Relaxed structures from a DFT study of self-trapped holes (a peroxide at charge +2) in amorphous InGaZnO4

They can include metastable forms and reference structures, such as a clean host or a free molecule. Learned potentials proposed many of the starting structures, and made any amorphous part.

A periodic cell (24 Ga, 24 In, 96 O and 24 Zn atoms, charge +2), relaxed in r2SCAN:
168
Lattice="12.9342 0 0 0 12.9342 0 0 0 12.9342" pbc="T T T"
O 4.246 2.168 0.032
O 5.754 2.128 0.066
O 12.062 3.104 0.134
In 7.716 8.701 0.106
O 0.392 11.277 0.073
In 10.428 11.734 0.079
O 1.992 4.437 0.326
O 11.528 8.63 0.282
In 10.13 4.052 0.528
O 5.292 11.522 0.47
O 8.572 2.42 0.705
Zn 5.959 0.345 0.891
O 8.235 5.047 0.939
O 10.919 5.996 0.886
O 0.981 7.028 0.933
Zn 3.777 3.881 1.028
Zn 6.9 3.646 1.065
O 2.742 9.633 1.093
O 10.891 0.298 1.407
O 4.659 7.555 1.604
Ga 1.504 10.951 1.554
Zn 12.017 1.966 1.665
In 4.724 9.978 1.73
Zn 2.046 1.321 1.751
O 8.976 8.011 1.794
Ga 10.635 8.852 1.872
O 6.75 9.499 1.912
Zn 8.017 11.007 1.86
O 2.615 12.402 1.877
Zn 12.454 6.363 2.016
In 2.549 7.716 2
O 7.606 12.862 1.998
Ga 8.752 6.224 2.201
O 10.055 10.587 2.274
O 5.486 4.011 2.4
In 9.232 1.295 2.573
O 2.957 2.823 2.605
O 10.538 3.008 2.557
O 0.332 1.025 2.806
O 5.13 0.574 2.911
O 0.233 10.839 2.891
Zn 11.899 12.316 2.933
In 5.184 5.981 3.051
O 11.724 7.978 3.1
O 12.865 4.896 3.192
O 3.021 5.983 3.244
O 7.183 6.526 3.293
Zn 4.797 2.484 3.37
Ga 3.653 12.452 3.377
Zn 7.373 8.523 3.493
In 1.82 4.237 3.64
O 9.669 5.748 3.741
O 2.248 8.806 3.723
O 4.238 10.731 3.689
Ga 6.761 0.007 3.795
O 7.715 1.555 4.107
O 10.32 12.903 4.059
In 11.191 4.208 4.217
In 0.282 9.224 4.286
O 7.457 11.239 4.29
Ga 0.929 1.107 4.549
In 9.656 10.872 4.463
O 2.731 0.451 4.699
O 8.974 8.806 4.673
Zn 7.861 5.567 4.934
In 10.615 7.45 4.87
O 0.941 2.862 5.002
Zn 2.326 6.754 5.077
O 6.162 8.832 5.098
Ga 3.26 9.669 5.081
O 5.392 5.958 5.236
O 11.461 9.796 5.207
O 5.047 2.764 5.32
O 0.487 7.294 5.263
O 12.777 0.076 5.596
O 5.869 12.827 5.579
O 10.931 2.771 5.73
O 2.741 4.785 5.699
Ga 6.173 10.78 5.687
O 11.055 5.605 5.919
In 7.085 2.044 6.048
O 7.998 3.956 5.965
Ga 4.553 4.478 5.978
O 3.47 8.006 5.958
O 1.606 10.131 6.019
In 10.745 0.635 6.108
Ga 5.215 7.629 6.166
In 4.127 0.905 6.29
Zn 7.899 8.544 6.316
O 4.401 10.559 6.304
O 9.987 11.524 6.481
O 8.028 6.653 6.565
Zn 0.97 11.939 6.648
Ga 9.595 3.48 6.795
In 1.467 3.434 6.92
In 12.643 6.494 6.992
O 8.937 1.668 7.065
O 10.854 7.989 7.061
Ga 11.14 9.92 7.05
O 7.239 10.148 7.179
O 2.731 12.565 7.454
O 3.283 2.46 7.585
O 5.326 4.572 7.665
Zn 9.719 6.465 7.723
O 5.808 1.559 7.844
Ga 1.266 9.397 7.756
O 12.744 10.687 7.892
Zn 8.646 11.283 7.867
O 0.683 1.8 8.001
O 0.571 4.907 7.98
O 5.702 7.712 7.97
Ga 3.711 11.066 7.953
O 9.805 4.553 8.283
In 6.901 5.975 8.307
O 0.689 7.791 8.267
O 11.012 0.504 8.448
Ga 4.838 3.013 8.5
O 10.205 10.222 8.715
Zn 2.245 1.046 8.779
O 2.688 9.823 8.831
O 5.228 11.358 8.856
Zn 9.151 1.158 8.956
In 6.119 9.443 9.134
O 8.004 12.562 9.097
Zn 6.095 0.136 9.151
O 8.546 7.101 9.193
Ga 12.321 1.593 9.259
In 11.581 11.642 9.539
Zn 0.502 4.415 9.82
O 11.843 3.199 9.964
Ga 10.127 3.942 10.015
O 6.97 5.03 10.135
Zn 0.212 7.471 10.081
In 9.617 8.692 10.059
O 0.009 0.121 10.289
O 8.988 2.523 10.262
O 4.615 3.113 10.277
O 7.808 9.779 10.268
O 3.041 0.665 10.427
O 11.307 7.549 10.537
O 1.692 3.168 10.79
In 2.914 9.212 11.025
O 4.976 9.603 10.98
O 0.579 5.865 11.084
Zn 8.096 6.206 11.142
O 0.881 9.018 11.074
In 7.917 11.687 11.075
O 6.064 12.669 11.115
Zn 5.643 4.386 11.236
Ga 3.292 2.265 11.257
O 11.199 10.638 11.348
O 9.945 5.052 11.473
O 9.538 12.912 11.533
O 2.964 11.221 11.641
Ga 4.789 11.421 11.595
In 1.513 12.668 11.683
Zn 8.877 1.698 11.948
O 9.135 7.69 11.923
O 3.208 7.232 11.996
O 6.499 7.341 12.123
Ga 10.801 6.876 12.191
Ga 12.594 9.716 12.196
Ga 0.832 3.19 12.443
Ga 1.737 6.103 12.449
Ga 4.886 6.873 12.746
O 1.62 1.511 12.835
O 4.962 5.028 12.858
O 8.513 10.674 12.885

A periodic cell (24 Ga, 24 In, 96 O and 24 Zn atoms, charge +2), relaxed in HSE06:
168
Lattice="12.9342 0 0 0 12.9342 0 0 0 12.9342" pbc="T T T"
O 4.239 2.193 0.015
O 5.704 2.111 0.071
O 12.054 3.115 0.141
In 7.729 8.681 0.132
O 0.435 11.28 0.085
In 10.388 11.759 0.066
O 1.978 4.446 0.318
O 11.522 8.669 0.292
In 10.134 4.072 0.515
O 5.282 11.512 0.475
O 8.568 2.433 0.709
Zn 5.94 0.337 0.919
O 10.954 5.998 0.856
O 1 7.022 0.942
Zn 3.761 3.892 1.022
O 8.253 5.049 0.958
Zn 6.914 3.642 1.083
O 2.76 9.638 1.129
O 10.872 0.281 1.414
O 4.651 7.548 1.626
Ga 1.521 10.954 1.571
Zn 11.993 1.959 1.66
In 4.732 9.981 1.742
Zn 2.03 1.322 1.758
O 8.988 7.992 1.789
Ga 10.633 8.858 1.891
O 6.75 9.495 1.919
Zn 8.018 11.005 1.852
O 2.614 12.411 1.903
Zn 12.467 6.349 2.02
In 2.553 7.719 2.008
O 7.604 12.86 2.008
Ga 8.733 6.22 2.229
O 10.032 10.575 2.298
O 5.484 4.019 2.395
In 9.227 1.295 2.575
O 2.944 2.836 2.609
O 10.523 3.006 2.559
O 0.317 1.034 2.82
O 5.132 0.572 2.928
O 0.238 10.831 2.893
Zn 11.901 12.315 2.935
In 5.174 5.975 3.055
O 11.721 7.974 3.105
O 12.861 4.888 3.217
O 3.016 5.975 3.244
O 7.17 6.521 3.304
Zn 4.783 2.492 3.369
Ga 3.656 12.454 3.392
Zn 7.366 8.52 3.506
In 1.817 4.238 3.655
O 2.239 8.791 3.73
O 4.223 10.727 3.682
Ga 6.765 0.002 3.805
O 9.665 5.749 3.754
O 7.721 1.542 4.113
O 10.315 12.889 4.067
In 11.176 4.207 4.214
In 0.281 9.22 4.285
O 7.455 11.241 4.309
In 9.654 10.866 4.475
Ga 0.929 1.116 4.555
O 2.734 0.459 4.704
O 8.982 8.799 4.672
Zn 7.862 5.554 4.946
In 10.624 7.455 4.87
O 0.969 2.862 5.018
Zn 2.334 6.758 5.075
O 6.166 8.829 5.108
Ga 3.26 9.663 5.074
O 5.374 5.961 5.23
O 11.468 9.793 5.203
O 5.053 2.769 5.319
O 0.494 7.302 5.271
O 12.782 0.095 5.609
O 5.863 12.831 5.583
O 10.923 2.763 5.71
O 2.745 4.783 5.701
Ga 6.181 10.777 5.701
O 11.065 5.619 5.91
In 7.091 2.035 6.043
O 8.01 3.928 5.957
Ga 4.553 4.478 5.978
O 3.476 8.009 5.957
O 1.612 10.128 6.014
In 10.745 0.623 6.096
Ga 5.215 7.629 6.166
In 4.132 0.915 6.281
Zn 7.903 8.535 6.309
O 4.402 10.556 6.286
O 9.999 11.507 6.485
O 8 6.639 6.575
Zn 0.972 11.932 6.636
Ga 9.596 3.446 6.792
In 1.483 3.434 6.927
O 8.948 1.64 7.048
In 12.653 6.489 6.98
O 10.84 7.987 7.045
Ga 11.146 9.908 7.046
O 7.248 10.141 7.174
O 2.741 12.566 7.44
O 3.299 2.456 7.573
O 5.33 4.579 7.659
Zn 9.717 6.422 7.684
Ga 1.267 9.389 7.742
O 5.825 1.566 7.836
O 12.752 10.68 7.879
Ga 3.705 11.061 7.928
Zn 8.664 11.251 7.885
O 0.702 1.823 8.021
O 0.584 4.91 7.965
O 5.701 7.726 7.969
O 9.835 4.517 8.268
In 6.884 6.001 8.323
O 0.654 7.803 8.258
O 11.03 0.493 8.457
Ga 4.853 3.015 8.482
O 10.24 10.206 8.73
Zn 2.259 1.032 8.772
O 2.687 9.82 8.811
O 5.23 11.352 8.808
Zn 9.163 1.136 8.949
Zn 6.109 0.115 9.13
In 6.105 9.457 9.122
O 8.015 12.547 9.095
O 8.577 7.061 9.178
Ga 12.336 1.585 9.262
In 11.616 11.63 9.522
Zn 0.516 4.413 9.813
O 11.853 3.188 9.967
Ga 10.136 3.921 10.009
In 9.601 8.66 10.026
O 6.93 5.074 10.137
Zn 0.208 7.496 10.087
O 8.987 2.513 10.24
O 7.82 9.783 10.203
O 0.04 0.106 10.268
O 4.607 3.126 10.253
O 3.032 0.677 10.439
O 11.309 7.591 10.57
O 1.694 3.17 10.81
O 4.961 9.612 10.947
O 0.629 5.884 11.049
In 2.908 9.224 11.008
Zn 8.14 6.169 11.141
O 0.881 9.04 11.083
In 7.905 11.66 11.062
O 6.062 12.63 11.096
Ga 3.298 2.279 11.24
Zn 5.586 4.433 11.212
O 11.235 10.715 11.37
O 9.919 5.027 11.462
O 2.962 11.225 11.628
Ga 4.783 11.411 11.603
O 9.458 12.921 11.569
In 1.517 12.675 11.691
Zn 8.819 1.723 11.935
O 9.127 7.699 11.91
O 3.208 7.26 12.002
Ga 10.81 6.961 12.229
O 6.491 7.365 12.155
Ga 12.601 9.753 12.204
Ga 1.744 6.113 12.442
Ga 0.827 3.185 12.454
Ga 4.879 6.895 12.76
O 1.569 1.497 12.853
O 4.935 5.054 12.851
O 8.508 10.65 12.874

A periodic cell (24 Ga, 24 In, 96 O and 24 Zn atoms, charge +1, net moment 1 μB), relaxed in r2SCAN:
168
Lattice="12.9342 0 0 0 12.9342 0 0 0 12.9342" pbc="T T T"
O 1.139 1.409 0.043
O 0.448 11.295 0.114
O 12.039 3.229 0.174
O 11.576 8.627 0.242
O 2.006 4.392 0.266
In 7.73 8.673 0.253
In 10.202 11.785 0.301
O 5.34 11.333 0.435
In 10.209 4.145 0.557
O 8.834 2.488 0.932
Zn 3.831 3.771 0.918
O 10.949 6.083 0.911
O 0.995 6.964 0.912
O 8.323 5.143 0.971
O 2.694 9.563 1.085
Zn 7.106 3.669 1.196
Zn 7.11 11.411 1.264
O 10.978 0.336 1.478
Zn 12.126 1.921 1.583
O 4.643 7.503 1.563
Ga 1.567 10.965 1.565
Zn 2.143 1.317 1.674
In 4.646 9.85 1.751
O 2.73 12.396 1.818
O 9.055 8.09 1.869
Ga 10.754 8.874 1.87
Zn 12.495 6.337 2.041
In 2.542 7.633 2.004
O 6.692 9.525 1.954
O 7.88 12.815 2.164
Ga 8.818 6.297 2.26
O 10.418 10.641 2.255
O 5.618 3.958 2.393
O 3.049 2.813 2.563
O 10.669 3.02 2.632
In 9.383 1.28 2.717
O 0.415 1.011 2.808
Zn 11.97 12.252 2.908
In 5.243 5.941 2.995
O 0.419 10.879 2.993
O 5.199 0.538 3.092
O 11.806 7.964 3.104
O 3.082 5.924 3.239
O 0.003 4.919 3.253
O 7.215 6.584 3.299
Zn 4.891 2.442 3.352
Ga 3.703 12.442 3.371
Zn 7.384 8.631 3.526
In 1.891 4.186 3.634
O 4.188 10.682 3.687
O 9.716 5.781 3.787
O 2.296 8.687 3.755
Ga 6.872 12.931 3.786
O 10.419 12.888 4.131
O 7.799 1.551 4.192
In 11.259 4.229 4.281
In 0.334 9.219 4.299
In 9.64 10.897 4.372
O 7.463 11.246 4.425
Ga 0.951 1.082 4.545
O 2.741 0.405 4.705
O 9 8.835 4.689
In 10.661 7.494 4.886
O 0.994 2.844 5.005
Zn 7.867 5.589 4.955
Zn 2.349 6.755 5.065
O 6.189 8.847 5.148
Ga 3.305 9.64 5.093
O 5.432 5.947 5.201
O 11.482 9.781 5.188
O 5.064 2.771 5.324
O 0.51 7.306 5.31
O 12.812 0.106 5.659
O 2.762 4.788 5.704
O 5.933 12.859 5.745
O 10.956 2.786 5.784
Ga 6.207 10.832 5.78
O 8.007 3.966 5.987
Ga 4.577 4.485 5.955
O 11.076 5.628 5.955
O 3.502 7.987 5.987
O 1.646 10.111 6.015
In 7.103 2.029 6.088
In 10.775 0.626 6.163
Ga 5.251 7.604 6.16
In 4.137 0.918 6.258
Zn 7.921 8.568 6.326
O 4.428 10.558 6.338
O 9.986 11.494 6.476
O 8.03 6.671 6.588
Zn 1.01 11.916 6.622
Ga 9.6 3.498 6.823
In 1.488 3.435 6.923
In 12.656 6.505 7.024
Ga 11.135 9.945 7.029
O 8.97 1.684 7.118
O 10.85 8.015 7.081
O 7.249 10.144 7.259
O 2.749 12.558 7.453
O 3.296 2.441 7.591
O 5.321 4.607 7.653
Ga 1.275 9.387 7.747
Zn 9.711 6.504 7.752
O 5.869 1.641 7.905
O 12.761 10.678 7.872
Zn 8.68 11.287 7.9
O 0.669 1.828 8.009
O 0.584 4.905 7.98
O 5.694 7.682 7.976
Ga 3.723 11.072 7.974
O 9.774 4.589 8.312
In 6.904 5.963 8.335
O 0.711 7.791 8.297
O 11.006 0.485 8.504
Ga 4.835 3.058 8.498
O 10.243 10.241 8.75
Zn 2.207 1.002 8.758
O 2.691 9.823 8.827
O 5.216 11.366 8.94
Zn 6.11 0.12 9.044
Zn 9.172 1.204 9.012
In 6.115 9.405 9.116
O 8.015 12.595 9.124
O 8.512 7.151 9.212
Ga 12.324 1.598 9.28
In 11.648 11.611 9.563
Zn 0.411 4.45 9.818
O 11.793 3.205 9.953
Ga 10.089 3.972 10.051
Zn 0.177 7.545 10.11
In 9.579 8.731 10.081
O 0.072 0.105 10.244
O 6.977 5.06 10.176
O 7.793 9.852 10.217
O 8.98 2.542 10.322
O 4.597 3.177 10.269
O 2.986 0.709 10.432
O 11.264 7.573 10.511
O 1.544 3.132 10.768
O 4.93 9.52 10.922
O 0.782 9.176 11.004
In 2.839 9.205 11.009
Ga 3.19 2.383 11.138
O 0.568 5.91 11.056
In 7.935 11.72 11.064
Zn 8.068 6.267 11.181
O 5.98 12.709 11.153
Zn 5.908 4.116 11.386
O 9.95 5.108 11.492
O 11.105 10.816 11.458
O 2.967 11.221 11.629
Ga 4.79 11.287 11.587
In 1.515 12.7 11.729
O 9.247 0.138 11.861
O 3.184 7.231 11.949
O 9.13 7.748 11.96
Zn 8.517 1.883 12.054
Ga 10.813 6.946 12.201
O 6.514 7.358 12.175
Ga 12.533 9.85 12.211
Zn 5.495 1.144 12.411
Ga 1.747 6.061 12.415
O 6.733 2.618 12.452
Ga 0.784 3.17 12.462
Ga 4.873 6.827 12.68
O 3.902 2.052 12.826
O 4.928 5.004 12.814
O 8.383 10.663 12.883

A periodic cell (24 Ga, 24 In, 96 O and 24 Zn atoms, charge +1, net moment 1 μB), relaxed in HSE06:
168
Lattice="12.9342 0 0 0 12.9342 0 0 0 12.9342" pbc="T T T"
O 1.123 1.413 0.04
O 0.478 11.299 0.117
O 12.03 3.23 0.156
O 1.99 4.408 0.251
In 7.735 8.661 0.265
O 11.576 8.679 0.266
In 10.192 11.761 0.291
In 10.227 4.204 0.479
O 5.341 11.314 0.465
Zn 3.799 3.768 0.896
O 11.003 6.097 0.858
O 1.018 6.967 0.917
O 8.88 2.527 0.967
O 8.351 5.16 0.964
O 2.713 9.567 1.115
Zn 7.057 3.757 1.165
Zn 7.124 11.391 1.277
O 10.944 0.304 1.482
Zn 12.083 1.891 1.537
O 4.634 7.489 1.589
Ga 1.577 10.963 1.574
Zn 2.111 1.318 1.682
In 4.656 9.843 1.772
O 2.712 12.405 1.844
O 9.064 8.065 1.858
Ga 10.747 8.878 1.897
Zn 12.512 6.334 2.04
In 2.544 7.642 2.015
O 6.694 9.506 1.962
O 7.843 12.828 2.174
Ga 8.781 6.294 2.286
O 10.385 10.633 2.272
O 5.619 3.982 2.431
O 3.026 2.829 2.561
O 10.602 2.991 2.584
O 0.38 1.021 2.814
In 9.369 1.232 2.751
Zn 11.963 12.241 2.907
In 5.213 5.942 3.019
O 0.404 10.853 2.98
O 5.184 0.547 3.124
O 11.797 7.953 3.114
O 12.91 4.878 3.233
O 3.057 5.925 3.248
O 7.191 6.575 3.31
Zn 4.868 2.456 3.353
Ga 3.697 12.442 3.379
Zn 7.369 8.622 3.543
In 1.873 4.189 3.639
O 4.176 10.682 3.685
O 9.699 5.773 3.788
O 2.286 8.691 3.758
Ga 6.854 12.927 3.805
O 10.414 12.86 4.145
O 7.807 1.519 4.224
In 11.218 4.232 4.242
In 0.33 9.211 4.302
In 9.632 10.884 4.394
O 7.457 11.248 4.441
Ga 0.941 1.091 4.541
O 2.731 0.409 4.705
O 9.001 8.825 4.688
In 10.659 7.493 4.886
O 1.023 2.841 5.014
Zn 7.838 5.58 4.976
Zn 2.356 6.752 5.073
Ga 3.297 9.639 5.091
O 5.412 5.953 5.21
O 6.19 8.841 5.164
O 11.485 9.771 5.191
O 5.064 2.773 5.332
O 0.518 7.306 5.305
O 12.809 0.123 5.665
O 10.931 2.779 5.717
O 2.766 4.782 5.704
Ga 6.205 10.832 5.795
O 5.914 12.856 5.758
O 11.094 5.64 5.918
O 8.011 3.942 5.976
Ga 4.575 4.482 5.966
O 3.505 7.991 5.983
O 1.641 10.11 6.015
In 7.106 2.024 6.096
In 10.774 0.615 6.156
In 4.13 0.925 6.239
Ga 5.246 7.61 6.174
Zn 7.92 8.561 6.326
O 4.424 10.548 6.329
O 9.99 11.478 6.485
O 7.987 6.659 6.608
Zn 1.002 11.914 6.615
Ga 9.605 3.478 6.799
In 1.507 3.433 6.922
In 12.662 6.497 7
Ga 11.137 9.933 7.032
O 8.992 1.668 7.097
O 10.826 8.009 7.068
O 7.253 10.142 7.257
O 2.752 12.559 7.435
O 3.316 2.435 7.581
O 5.313 4.618 7.66
Zn 9.693 6.475 7.728
Ga 1.27 9.39 7.745
O 5.903 1.657 7.907
O 12.757 10.677 7.871
Zn 8.687 11.268 7.92
O 0.687 1.847 8.018
O 0.604 4.912 7.953
O 5.683 7.711 7.991
Ga 3.715 11.072 7.956
O 9.828 4.566 8.274
O 0.668 7.806 8.274
In 6.869 5.998 8.371
O 11.027 0.484 8.498
Ga 4.853 3.058 8.492
Zn 2.221 0.996 8.744
O 2.686 9.828 8.82
O 10.26 10.234 8.763
O 5.217 11.376 8.894
Zn 6.12 0.119 9.039
Zn 9.182 1.191 8.992
In 6.104 9.439 9.113
O 8.021 12.59 9.135
O 8.53 7.131 9.205
Ga 12.34 1.597 9.278
In 11.651 11.616 9.557
Zn 0.45 4.452 9.797
O 11.824 3.208 9.945
Ga 10.117 3.963 10.019
Zn 0.183 7.56 10.103
In 9.563 8.715 10.055
O 0.076 0.098 10.237
O 6.955 5.084 10.18
O 7.801 9.866 10.179
O 9.024 2.536 10.294
O 4.612 3.145 10.261
O 2.966 0.705 10.433
O 11.279 7.638 10.542
O 1.562 3.137 10.776
O 4.929 9.557 10.909
O 0.62 5.927 11.018
O 0.812 9.162 11.034
In 2.856 9.219 11.009
Ga 3.197 2.372 11.134
In 7.916 11.709 11.068
Zn 8.108 6.239 11.183
O 5.974 12.7 11.171
Zn 5.905 4.101 11.382
O 9.933 5.103 11.448
O 11.146 10.854 11.468
O 2.963 11.229 11.642
Ga 4.781 11.299 11.631
In 1.51 12.708 11.729
O 9.221 0.101 11.88
O 9.129 7.771 11.949
Zn 8.556 1.87 12.021
O 3.207 7.242 11.958
Ga 10.831 7.055 12.231
O 6.515 7.364 12.207
Ga 12.556 9.87 12.21
Zn 5.533 1.182 12.419
Ga 1.757 6.08 12.405
O 6.801 2.624 12.495
Ga 0.782 3.175 12.455
Ga 4.883 6.818 12.702
O 3.907 2.055 12.812
O 4.955 4.998 12.842
O 8.374 10.643 12.878
